Relaxed structures: amorphous SiO2/HfO2 with an oxide layer of 50% Ho and 50% Zr

Each slab has the added oxide between SiO2 below and HfO2 above. Learned potentials melted, quenched and relaxed it. DFT then relaxed only its middle, for up to 12 steps.

A slab (Hf24Ho4O110Si24Zr4), relaxed in r2SCAN:
166
Lattice="10.5 0 0 0 10.5 0 0 0 29" pbc="T T F"
O 3.003 5.303 5.156
O 2.218 7.992 5.189
O 0.328 6.162 5.389
O 0.389 10.054 5.426
O 3.007 0.001 5.719
O 3.948 2.685 5.71
Si 1.937 6.441 5.694
O 8.006 0.011 5.847
O 5.602 4.932 5.936
O 9.13 8.247 5.915
Si 4.059 4.326 6.002
Si 1.809 9.397 5.951
O 8.254 5.712 6.154
Si 9.46 9.825 6.21
Si 9.542 6.713 6.267
Si 3.913 1.186 6.428
O 5.473 0.71 6.584
Si 6.841 5.403 6.933
Si 6.946 0.243 7.09
O 2.064 6.485 7.319
O 3.537 4.511 7.482
O 1.465 8.93 7.514
O 9.767 10.467 7.7
O 6.519 6.773 7.756
O 10.076 6.903 7.793
O 3.166 1.264 7.874
O 7.665 1.368 8.041
O 7.048 4.171 7.988
O 6.835 9.361 7.96
Si 1.074 7.456 8.154
Si 2.932 3.181 8.399
Si 9.141 1.09 8.716
O 1.48 3.873 8.703
Si 6.793 7.977 8.815
O 10.055 2.446 8.952
O 9.303 4.767 9.307
Si 7.752 4.277 9.46
Si 0.102 3.798 9.572
O 8.173 7.776 9.64
O 1.352 7.272 9.718
O 5.519 8.092 9.794
O 3.587 2.954 9.855
O 9.557 0.422 10.197
O 7.651 2.795 10.15
O 3.777 0.381 10.634
O 7.034 5.247 10.553
O 1.295 9.554 10.799
O 1.467 1.595 10.857
Si 3.103 1.775 10.919
Ho 3.939 8.861 10.906
Si 0.397 0.406 11.15
Si 0.935 8.014 11.093
O 0.402 4.024 11.155
Si 8.348 8.004 11.226
O 6.208 1.029 11.646
Si 7.173 2.31 11.605
O 9.935 7.835 11.564
O 7.768 9.454 11.598
O 2.129 7.519 12.1
Si 7.366 5.364 12.192
O 7.596 6.986 12.195
O 3.513 2.482 12.346
O 6.378 3.595 12.253
Si 6.507 10.103 12.38
O 8.407 1.969 12.54
O 5.193 9.239 12.539
O 8.795 4.713 12.6
O 0.032 0.242 12.719
Si 10.387 4.324 12.679
Zr 4.556 3.895 13.148
O 3.36 5.456 13.209
O 0.703 5.643 13.232
Si 2.089 6.459 13.416
O 6.323 5.489 13.585
O 0.152 3.144 13.737
O 7.212 10.386 13.863
Zr 9.121 0.895 13.995
O 2.224 7.384 14.708
Si 6.341 6.498 14.922
O 4.811 3.103 14.972
O 5.325 7.759 14.962
O 7.705 7.34 15.165
O 8.701 2.242 15.389
Zr 7.042 9.209 15.589
Ho 10.49 3.396 15.907
Ho 3.594 8.469 15.888
O 8.816 10.211 15.865
Ho 7.068 3.468 15.972
O 1.95 4.53 16.125
O 5.822 5.456 16.054
O 5.257 10.15 16.061
O 1.878 1.657 16.239
O 8.788 4.783 16.202
Hf 3.263 3.061 16.257
O 7.006 1.69 17.697
O 3.591 7.054 17.678
O 7.121 9.581 17.716
O 3.36 9.763 17.744
O 10.369 1.805 17.814
O 3.894 1.856 17.822
O 3.764 4.386 17.82
O 0.202 9.741 17.788
Hf 8.899 0.283 17.907
O 0.148 6.866 17.872
Hf 5.347 0.295 17.996
Hf 1.73 0.497 18.049
O 7.011 4.301 17.964
O 0.133 4.404 17.95
O 7.147 6.877 17.955
Hf 1.835 5.551 18.058
Hf 8.87 5.561 18.076
Zr 5.43 5.638 18.198
Hf 7.105 2.885 19.442
Hf 0.048 3.014 19.447
Hf 7.145 8.242 19.402
Hf 0.12 8.253 19.351
Hf 3.502 8.296 19.392
O 5.306 9.356 19.432
Hf 3.725 3.055 19.499
O 1.933 4.117 19.542
O 8.871 9.391 19.454
O 8.824 4.126 19.607
O 1.837 1.602 19.748
O 1.819 9.39 19.665
O 8.788 1.563 19.812
O 5.376 4.165 19.757
O 1.936 6.818 19.785
O 5.299 6.875 19.831
O 5.383 1.565 19.858
O 8.875 6.883 19.851
O 0.1 2.721 21.521
O 3.602 2.718 21.524
O 7.099 2.719 21.52
O 0.108 7.967 21.505
O 3.602 7.966 21.507
O 7.105 7.97 21.506
O 0.105 0.193 21.709
O 3.603 0.191 21.711
O 7.102 0.193 21.715
O 0.104 5.439 21.705
O 3.605 5.437 21.707
O 7.103 5.44 21.699
Hf 1.853 1.307 22.003
Hf 5.353 1.308 22.007
Hf 8.854 1.308 22.004
Hf 1.855 6.554 21.987
Hf 5.354 6.556 21.986
Hf 8.854 6.557 21.985
Hf 0.102 3.973 23.103
Hf 3.604 3.972 23.105
Hf 7.103 3.975 23.1
Hf 0.105 9.216 23.093
Hf 3.603 9.215 23.095
Hf 7.104 9.217 23.097
O 1.849 2.674 23.478
O 5.355 2.677 23.481
O 8.851 2.679 23.476
O 1.854 5.116 23.521
O 5.355 5.121 23.521
O 8.851 5.122 23.519
O 1.853 7.918 23.463
O 5.357 7.923 23.458
O 8.856 7.924 23.458
O 1.853 10.36 23.525
O 5.35 10.364 23.53
O 8.857 10.365 23.525

A slab (Hf24Ho4O110Si24Zr4), relaxed in r2SCAN:
166
Lattice="10.5 0 0 0 10.5 0 0 0 29" pbc="T T F"
O 7.656 1.917 5.447
O 2.867 2.865 5.411
O 5.545 3.432 5.378
O 0.218 3.483 5.373
O 0.972 0.906 5.509
O 0.403 8.743 5.566
O 8.999 10.304 5.566
O 10.279 6.094 5.684
O 8.203 4.44 5.782
Si 1.363 2.436 5.9
Si 7.058 3.302 5.994
Si 9.795 4.607 6.133
O 2.228 7.192 6.096
Si 0.024 10.211 6.088
Si 7.805 0.562 6.311
Si 4.264 2.882 6.257
Si 0.621 7.326 6.306
O 6.435 10.212 6.307
O 4.045 9.175 6.556
O 4.459 1.349 6.786
Si 3.308 7.849 7.105
Si 5.028 10.358 7.089
O 4.31 6.599 7.395
O 1.403 2.57 7.521
O 4.238 3.925 7.515
O 6.815 3.069 7.565
O 10.083 4.404 7.745
O 0.079 10.281 7.725
O 8.265 0.832 7.856
O 2.075 5.135 7.926
O 0.199 7.421 7.891
Si 3.682 5.298 8.148
Si 1.043 3.939 8.321
O 2.537 8.238 8.493
O 5.268 10.115 8.668
Si 9.358 0.05 8.777
O 7.643 5.38 8.787
Si 7.277 3.875 8.9
Si 1.1 8.134 9.241
O 8.887 9.08 9.231
Ho 8.993 7.001 9.607
O 3.881 5.419 9.774
O 10.005 0.954 9.927
O 0.772 3.628 9.868
O 1.172 9.521 10.123
Si 5.917 9.822 10.095
O 0.543 6.991 10.205
O 6.423 8.254 10.186
O 7.228 3.126 10.26
O 7.047 0.377 10.47
Si 0.434 0.277 11.107
O 4.692 10.048 11.137
Si 4.103 6.048 11.271
Si 0.737 3.283 11.457
O 5.717 6.057 11.468
Si 6.655 7.373 11.528
O 3.426 7.453 11.646
O 8.126 6.748 11.695
Zr 6.643 1.803 11.827
O 2.289 3.011 11.806
O 1.899 0.4 11.933
O 4.816 2.522 11.934
O 0.051 1.926 12.019
O 9.98 9.795 12.026
O 0.184 4.624 12.191
Zr 3.223 9.435 12.213
O 3.725 5.001 12.49
Si 3.63 3.355 12.589
O 0.241 7.255 12.797
O 6.265 8.203 12.849
Si 10.465 8.796 13.18
O 6.848 0.442 13.289
O 7.17 3.243 13.314
Si 0.323 5.749 13.341
O 3.792 10.467 13.84
Ho 7.454 5.532 13.887
O 1.277 9.345 13.966
Ho 1.653 1.187 14.146
O 3.382 3.171 14.19
O 1.661 5.544 14.245
Hf 7.26 9.222 14.194
O 9.255 8.868 14.263
O 9.672 5.504 14.475
Si 7.199 2.601 14.821
O 5.432 5.646 14.76
O 8.493 1.632 14.98
Hf 3.532 5.21 14.96
O 7.413 7.269 15.2
O 5.871 1.934 15.44
O 0.316 3.067 15.384
Zr 4.624 0.39 15.617
O 5.868 9.295 15.607
O 7.555 3.974 15.66
O 0.157 0.592 15.82
Si 9.772 1.929 15.929
O 2.664 0.767 16.003
Ho 10.475 8.92 16.147
Hf 0.41 5.049 16.203
O 3.819 6.875 16.344
O 1.005 6.963 16.422
Hf 5.881 7.191 16.452
O 2.546 4.544 16.588
O 8.749 9.407 17.204
O 9.159 2.389 17.368
O 9.298 5.585 17.372
O 4.068 9.569 17.445
Hf 7.67 4.318 17.638
O 6.328 5.659 17.577
O 3.931 2.012 17.727
Hf 2.492 7.48 17.844
O 1.4 9.178 17.859
Hf 2.497 0.315 17.952
Hf 2.535 3.45 18.267
O 0.601 4.09 18.297
O 6.423 8.251 18.281
O 6.673 2.975 18.62
O 1.345 1.757 18.753
O 1.403 6.397 19.034
Hf 8.092 9.322 18.953
Hf 9.953 2.286 19.229
O 6.36 0.205 19.281
Zr 5.237 1.986 19.334
Hf 10.088 5.856 19.287
Hf 4.949 9.189 19.265
O 3.648 7.693 19.534
O 8.944 7.528 19.649
O 3.666 0.359 19.714
O 9.039 0.552 19.678
O 3.731 3.753 19.719
O 8.936 4.059 19.666
O 4.947 2.227 21.38
O 10.198 2.228 21.382
O 4.95 5.729 21.382
O 10.2 5.729 21.383
O 4.949 9.227 21.382
O 10.199 9.227 21.381
O 2.421 2.226 21.576
O 7.671 2.225 21.575
O 2.42 5.724 21.577
O 7.672 5.724 21.577
O 2.421 9.223 21.577
O 7.671 9.225 21.577
Hf 3.534 0.475 21.864
Hf 8.785 0.475 21.864
Hf 3.534 3.974 21.865
Hf 8.786 3.974 21.865
Hf 3.536 7.474 21.866
Hf 8.785 7.476 21.865
Hf 0.949 2.223 22.965
Hf 6.198 2.223 22.965
Hf 0.949 5.723 22.968
Hf 6.199 5.723 22.967
Hf 0.949 9.222 22.967
Hf 6.199 9.223 22.965
O 4.902 0.478 23.338
O 10.153 0.477 23.338
O 4.903 3.977 23.337
O 10.153 3.977 23.339
O 4.902 7.477 23.341
O 10.152 7.478 23.341
O 2.094 0.473 23.387
O 7.344 0.473 23.388
O 2.095 3.973 23.391
O 7.345 3.973 23.39
O 2.094 7.471 23.39
O 7.344 7.473 23.389

A slab (Hf24Ho4O110Si24Zr4), relaxed in r2SCAN:
166
Lattice="10.5 0 0 0 10.5 0 0 0 29" pbc="T T F"
O 1.528 5.65 5.217
O 10.086 7.745 5.316
O 2.357 2.89 5.418
O 7.409 8.107 5.405
O 4.692 8.739 5.358
O 2.846 0.21 5.466
O 0.362 1.265 5.492
O 3.949 4.829 5.842
O 2.122 8.178 5.837
Si 0.961 7.053 5.898
O 8.904 10.155 5.886
Si 1.901 1.433 5.98
Si 2.369 4.428 5.972
Si 8.849 8.543 6.038
O 8.444 2.309 6.118
O 6.804 4.389 6.131
Si 3.306 9.261 6.064
Si 5.981 8.136 6.168
Si 9.491 1.085 6.338
Si 5.364 5.053 6.612
O 5.612 6.641 6.652
Si 8.04 3.655 6.941
O 9.398 4.539 7.193
O 1.598 4.3 7.428
O 0.579 6.617 7.416
O 6.166 9.104 7.476
O 1.927 1.31 7.613
O 8.875 8.168 7.612
O 3.611 9.394 7.664
O 9.86 1.13 7.925
Si 0.256 5.11 7.931
O 5.057 4.369 8.043
O 7.438 3.297 8.418
Si 4.966 9.235 8.555
Si 0.757 1.27 8.73
Si 6.218 4.156 9.144
Si 8.791 8.225 9.22
O 5.207 0.005 9.515
O 0.42 5.159 9.54
O 4.915 7.83 9.468
O 1.238 10.492 9.575
O 0.468 2.502 9.728
O 6.577 5.675 9.674
O 7.295 8.379 9.846
O 9.581 9.466 9.875
O 9.216 6.87 9.988
O 1.114 7.773 9.995
Si 6.23 7.184 10.212
O 5.538 3.289 10.305
Si 0.231 6.484 10.467
Si 0.801 9.273 10.562
Si 5.241 0.268 11.115
Si 10.29 2.499 11.204
O 8.68 2.537 11.294
O 4.147 1.396 11.514
Si 4.555 2.964 11.543
O 2.312 9.501 11.481
O 3.114 3.679 11.577
O 6.619 0.892 11.653
O 6.298 7.064 11.843
O 4.894 9.338 11.815
Ho 8.623 10.4 11.757
O 0.15 1.077 11.896
O 0.447 6.297 12.04
O 0.514 3.642 12.068
O 0.032 9.207 12.085
Si 3.474 8.781 12.377
O 3.218 7.21 12.598
Si 1.961 3.472 12.729
O 5.404 3.51 12.826
Zr 7.41 2.684 12.97
Zr 1.306 10.419 13.245
Si 6.779 7.729 13.289
O 7.293 9.275 13.345
O 8.5 1.096 13.584
O 1.98 2.101 13.627
O 8.333 4.312 13.563
O 2.259 4.702 13.711
Ho 4.387 5.534 13.834
Zr 1.325 6.588 13.827
O 8.055 6.882 13.807
O 3.213 9.602 13.777
O 5.51 7.454 14.238
Si 8.679 5.574 14.496
O 0.836 8.479 14.466
O 10.225 5.862 14.906
O 6.788 2.262 15.045
Zr 7.465 0.161 15.076
O 0.621 0.508 15.068
O 2.952 6.559 15.231
Hf 1.327 2.328 15.745
O 5.212 4.851 15.701
Ho 4.119 8.445 15.671
O 8.915 9.697 15.844
O 8.047 5.229 15.984
Hf 0.326 9.366 16.136
O 2.845 3.322 16.182
O 10.311 3.435 16.216
O 5.925 9.861 16.226
Hf 6.554 3.691 16.498
O 2.483 9.64 16.457
Ho 3.42 5.054 17.202
Hf 9.709 4.872 17.335
O 4.341 7.178 17.487
O 1.181 1.389 17.649
O 7.58 1.445 17.573
O 0.856 6.041 17.72
O 5.175 3.535 18.007
O 4.319 0.644 18.144
O 7.834 4.094 18.119
O 0.587 8.986 18.137
Hf 6.371 10.381 18.149
O 7.983 9.15 18.294
Hf 2.421 10.307 18.295
O 2.682 3.561 19.013
O 10.029 3.782 19.036
Hf 1.023 7.356 19.241
Hf 4.311 2.314 19.301
Hf 8.145 2.426 19.251
Hf 0.992 2.515 19.383
Hf 4.395 7.54 19.402
Hf 7.681 7.695 19.484
O 2.749 8.768 19.47
O 5.834 8.971 19.527
O 9.541 6.779 19.704
O 6.271 1.428 19.805
O 2.725 6.295 19.837
O 6.157 6.399 19.824
O 2.563 1.148 19.927
O 9.708 1.317 19.853
O 0.905 2.413 21.5
O 4.406 2.412 21.502
O 7.909 2.414 21.501
O 0.908 7.661 21.499
O 4.407 7.662 21.497
O 7.907 7.664 21.499
O 0.911 5.136 21.696
O 4.409 5.135 21.697
O 7.909 5.137 21.695
O 0.913 10.387 21.697
O 4.41 10.385 21.697
O 7.909 10.387 21.696
Hf 2.662 1 21.987
Hf 6.159 1.001 21.986
Hf 9.661 1 21.984
Hf 2.66 6.25 21.984
Hf 6.159 6.251 21.983
Hf 9.66 6.25 21.982
Hf 0.91 3.664 23.085
Hf 4.41 3.665 23.086
Hf 7.91 3.665 23.084
Hf 0.911 8.914 23.084
Hf 4.409 8.913 23.084
Hf 7.908 8.915 23.084
O 2.657 2.372 23.456
O 6.159 2.372 23.456
O 9.66 2.368 23.457
O 2.66 4.813 23.514
O 6.16 4.812 23.511
O 9.66 4.81 23.507
O 2.661 7.622 23.453
O 6.158 7.621 23.454
O 9.658 7.619 23.454
O 2.66 10.062 23.515
O 6.159 10.062 23.512
O 9.66 10.059 23.507

A slab (Hf24Ho4O110Si24Zr4), relaxed in r2SCAN:
166
Lattice="10.5 0 0 0 10.5 0 0 0 29" pbc="T T F"
O 2.196 9.582 5.101
O 3.457 1.497 5.24
O 4.907 9.695 5.259
O 2.229 6.995 5.386
O 3.56 4.339 5.483
O 10.252 8.343 5.616
Si 3.481 10.419 5.671
Si 1.383 8.343 5.819
O 7.583 8.795 5.871
Si 2.72 5.62 6.149
Si 3.714 2.834 6.17
Si 6.082 9.27 6.336
O 10.402 2.577 6.38
O 9.355 0.16 6.456
O 1.267 4.969 6.47
Si 9.071 9.065 6.527
O 5.261 2.635 6.69
Si 0.986 3.529 7.144
O 6.335 0.138 7.151
Si 9.438 1.567 7.237
O 5.471 8.047 7.199
O 2.467 2.821 7.267
O 3.37 10.364 7.311
O 7.912 2.169 7.389
O 3.667 6.087 7.396
O 1.453 8.596 7.425
Si 6.341 1.71 7.506
O 9.073 8.654 8.115
Si 4.519 7.212 8.208
Si 2.511 9.425 8.329
O 0.241 3.894 8.518
O 10.253 1.353 8.63
O 9.43 6.233 8.856
O 3.45 8.221 8.919
O 6.028 1.702 9.07
O 5.392 6.351 9.245
Si 0.083 5.241 9.387
Si 8.987 7.718 9.421
O 1.75 10.239 9.475
O 1.56 5.979 9.614
Si 0.67 0.897 9.881
O 7.463 7.729 9.966
O 1.563 2.196 10.257
O 4.26 2.963 10.383
Si 5.653 2.131 10.541
Si 6.34 6.698 10.5
O 9.892 8.264 10.671
O 10.445 4.953 11.007
O 10.265 0.3 11.101
Si 2.804 2.799 11.096
O 7.161 5.437 11.116
O 6.924 2.897 11.2
Si 1.488 5.545 11.207
O 5.41 0.896 11.548
O 2.448 4.297 11.568
O 5.393 7.191 11.701
Si 9.98 9.38 11.885
Si 7.092 4.179 12.139
O 3.026 1.744 12.289
O 1.752 6.647 12.326
O 3.714 9.704 12.364
Si 4.225 0.709 12.635
O 0.705 9.137 12.945
O 8.66 9.31 12.856
O 8.371 4.201 13.135
O 5.784 4.343 13.131
Zr 2.544 8.438 13.171
Zr 5.535 6.459 13.545
O 10.17 6.04 14.049
O 7.612 6.539 14.113
O 3.52 6.792 14.057
O 4.652 1.056 14.154
O 2.724 3.642 14.159
Si 8.764 5.346 14.248
O 5.786 8.313 14.269
Ho 1.615 5.509 14.542
Zr 7.825 8.642 14.529
O 1.236 1.147 14.623
Si 1.816 2.568 15.027
Ho 4.762 3.345 14.972
O 2.856 9.099 15.14
O 0.602 3.609 15.436
O 7.044 10.36 15.355
O 5.054 5.489 15.491
O 8.651 4.719 15.748
O 8.968 1.669 15.944
Ho 0.815 10.003 15.894
Ho 4.728 10.223 15.936
O 9.32 8.551 15.993
Hf 4.076 7.139 16.097
Si 7.483 1.126 16.235
O 6.197 2.155 16.175
O 2.947 2.346 16.204
O 2.144 6.624 16.461
O 5.67 8.25 16.727
Zr 9.553 3.357 16.824
O 1.082 0.811 17.632
O 7.369 0.782 17.813
O 3.52 8.93 17.816
O 4.345 0.885 17.886
O 0.701 8.839 17.925
O 0.785 3.484 18.044
Hf 9.405 7.805 18.008
O 7.731 3.414 18.069
O 4.293 3.513 18.116
O 4.265 6.441 18.087
Hf 2.498 2.197 18.222
O 7.702 8.83 18.263
Hf 5.922 2.217 18.413
O 7.987 6.309 18.36
Hf 2.206 7.427 18.446
Hf 6.191 7.442 18.502
O 0.261 6.343 18.568
Hf 4.108 10.061 19.51
Hf 0.682 10.253 19.506
O 9.499 0.805 19.626
Hf 0.808 4.718 19.638
Hf 7.64 4.708 19.596
Hf 4.219 4.912 19.584
Hf 7.807 10.297 19.62
O 2.481 0.809 19.765
O 2.475 5.973 19.821
O 5.947 0.774 19.862
O 5.965 5.933 19.875
O 2.489 3.47 20.009
O 5.729 8.697 19.982
O 9.544 8.728 19.959
O 5.985 3.468 20.064
O 9.465 3.989 20.092
O 2.38 8.744 20.069
O 0.697 4.681 21.717
O 4.196 4.679 21.718
O 7.698 4.681 21.718
O 0.697 9.929 21.699
O 4.193 9.928 21.699
O 7.695 9.928 21.701
O 0.698 2.158 21.908
O 4.201 2.155 21.907
O 7.7 2.157 21.909
O 0.697 7.402 21.9
O 4.198 7.403 21.902
O 7.697 7.402 21.901
Hf 2.45 3.271 22.204
Hf 5.949 3.271 22.204
Hf 9.448 3.273 22.203
Hf 2.448 8.52 22.184
Hf 5.948 8.519 22.183
Hf 9.448 8.518 22.184
Hf 0.699 0.683 23.287
Hf 4.199 0.681 23.287
Hf 7.7 0.683 23.288
Hf 0.697 5.939 23.297
Hf 4.197 5.94 23.298
Hf 7.697 5.939 23.298
O 2.449 1.833 23.723
O 5.951 1.832 23.726
O 9.449 1.831 23.726
O 2.446 4.647 23.672
O 5.947 4.647 23.672
O 9.446 4.647 23.673
O 2.447 7.089 23.717
O 5.947 7.089 23.719
O 9.447 7.088 23.719
O 2.449 9.894 23.652
O 5.946 9.894 23.651
O 9.451 9.892 23.652

A slab (Hf24Ho4O110Si24Zr4), relaxed in r2SCAN:
166
Lattice="10.5 0 0 0 10.5 0 0 0 29" pbc="T T F"
O 2.8 1.732 5.095
O 3.78 4.45 5.188
O 2.109 9.531 5.328
O 5.702 6.305 5.443
O 2.849 6.98 5.52
Si 4.111 5.93 5.839
Si 3.501 2.99 5.877
O 8.087 7.658 5.913
Si 2.239 0.499 6.026
O 0.204 7.961 6.226
Si 1.842 8.138 6.169
O 8.111 5.045 6.316
Si 7.133 6.383 6.315
O 4.866 2.257 6.367
O 9.102 10.183 6.431
O 0.777 1.049 6.452
O 8.94 2.442 6.74
Si 9.228 8.556 6.683
Si 9.775 1.052 7.04
O 2.535 3.349 7.142
O 3.264 0.193 7.307
Si 8.142 3.76 7.341
O 4.159 5.885 7.463
O 6.579 3.515 7.619
O 2.259 8.384 7.738
Si 5.511 2.351 7.842
O 6.653 6.576 7.858
O 4.837 8.443 7.872
Si 3.508 9.333 8.201
Si 5.133 6.892 8.306
O 8.918 8.432 8.274
O 6.283 1.079 8.487
O 9.939 0.973 8.66
Si 2.794 3.078 8.711
O 4.367 2.756 8.911
O 8.663 4.085 8.852
O 1.914 1.682 9.138
O 0.57 9.399 9.505
Si 0.697 0.633 9.631
O 2.408 4.313 9.646
Si 9.802 8.303 9.643
O 9.66 6.6 9.837
O 3.486 9.667 9.775
O 4.98 6.841 9.892
Si 6.48 0.715 10.074
Si 8.743 5.226 10.083
O 6.155 9.624 10.25
O 7.167 5.471 10.355
O 7.628 1.432 10.841
Si 5.712 5.819 10.935
Si 4.646 9.77 10.876
O 0.363 1.017 11.135
O 4.939 0.967 11.098
O 4.666 4.609 11.058
O 9.194 8.833 11.091
Si 3.045 4.36 11.16
O 9.256 4.586 11.544
O 3.03 2.818 11.72
O 2.19 5.387 11.972
O 4.375 8.984 12.204
Ho 9.218 1.317 12.273
O 5.922 6.513 12.349
Si 4.233 1.973 12.374
O 1.071 8.301 12.477
Si 10.029 8.646 12.489
O 5.397 2.808 13.072
Si 9.034 4.406 13.178
O 9.404 7.266 13.219
O 3.617 0.853 13.364
O 8.287 2.996 13.438
Ho 1.258 6.384 13.52
O 9.62 9.931 13.477
Zr 4.996 7.723 13.568
O 7.899 5.393 13.945
O 10.417 4.554 13.985
O 3.47 6.607 14.022
O 0.125 1.934 14.096
O 7.013 8.081 14.213
Si 8.203 6.986 14.297
O 2.271 3.88 14.668
Ho 6.488 3.427 14.759
Si 0.947 3.017 15.058
O 4.822 9.159 15.113
Zr 0.185 0.187 15.212
Zr 3.514 0.181 15.195
O 1.785 9.605 15.205
O 5.42 5.247 15.367
Zr 3.446 5.225 15.509
O 5.391 1.321 15.702
O 1.874 1.61 15.657
Ho 6.816 9.913 15.661
O 8.675 0.656 15.796
O 1.798 6.475 15.83
O 8.806 7.199 15.762
O 0.346 3.198 16.621
O 7.017 3.008 17.138
O 3.562 3.119 17.401
O 0.036 8.447 17.449
O 6.854 8.462 17.359
O 3.514 0.541 17.457
O 0.107 0.675 17.486
O 3.687 5.774 17.529
Hf 8.671 1.69 17.62
O 3.574 8.264 17.561
O 6.951 0.531 17.657
Hf 1.852 1.913 17.735
Hf 5.272 1.887 17.721
O 7.032 5.921 17.652
O 10.446 5.922 17.654
Hf 8.806 7.14 17.735
Hf 1.696 7.196 17.667
Hf 5.29 7.142 17.945
O 8.944 3.342 18.85
Hf 7.125 4.439 18.96
Hf 0.048 9.747 19.025
O 1.696 3.392 19.111
Hf 3.568 4.457 19.052
Hf 0.038 4.596 19.072
Hf 3.501 9.693 19.052
Hf 6.995 9.67 19.12
O 5.317 3.385 19.244
O 8.738 8.603 19.219
O 1.755 8.661 19.288
O 1.811 0.68 19.449
O 8.797 0.66 19.412
O 1.842 5.911 19.433
O 5.291 8.561 19.404
O 5.207 0.64 19.458
O 8.756 5.828 19.536
O 5.24 5.887 19.527
O 3.53 4.747 21.149
O 0.029 9.997 21.149
O 3.53 9.995 21.15
O 0.029 4.747 21.153
O 7.03 4.745 21.151
O 7.029 9.996 21.151
O 0.03 2.024 21.346
O 3.53 2.022 21.345
O 7.03 2.023 21.347
O 0.031 7.275 21.343
O 3.53 7.273 21.347
O 7.031 7.272 21.347
Hf 1.779 0.911 21.632
Hf 5.28 0.91 21.634
Hf 8.779 0.912 21.634
Hf 1.779 6.161 21.635
Hf 5.28 6.161 21.635
Hf 8.781 6.16 21.634
Hf 0.03 3.497 22.735
Hf 3.53 3.496 22.733
Hf 7.03 3.498 22.735
Hf 0.03 8.746 22.733
Hf 3.53 8.747 22.734
Hf 7.032 8.745 22.734
O 1.783 4.791 23.107
O 5.276 4.791 23.108
O 8.777 4.793 23.109
O 1.778 10.041 23.105
O 5.279 10.041 23.107
O 8.779 10.041 23.107
O 1.779 2.35 23.157
O 5.28 2.35 23.159
O 8.78 2.352 23.159
O 1.779 7.6 23.159
O 5.281 7.6 23.159
O 8.783 7.6 23.159
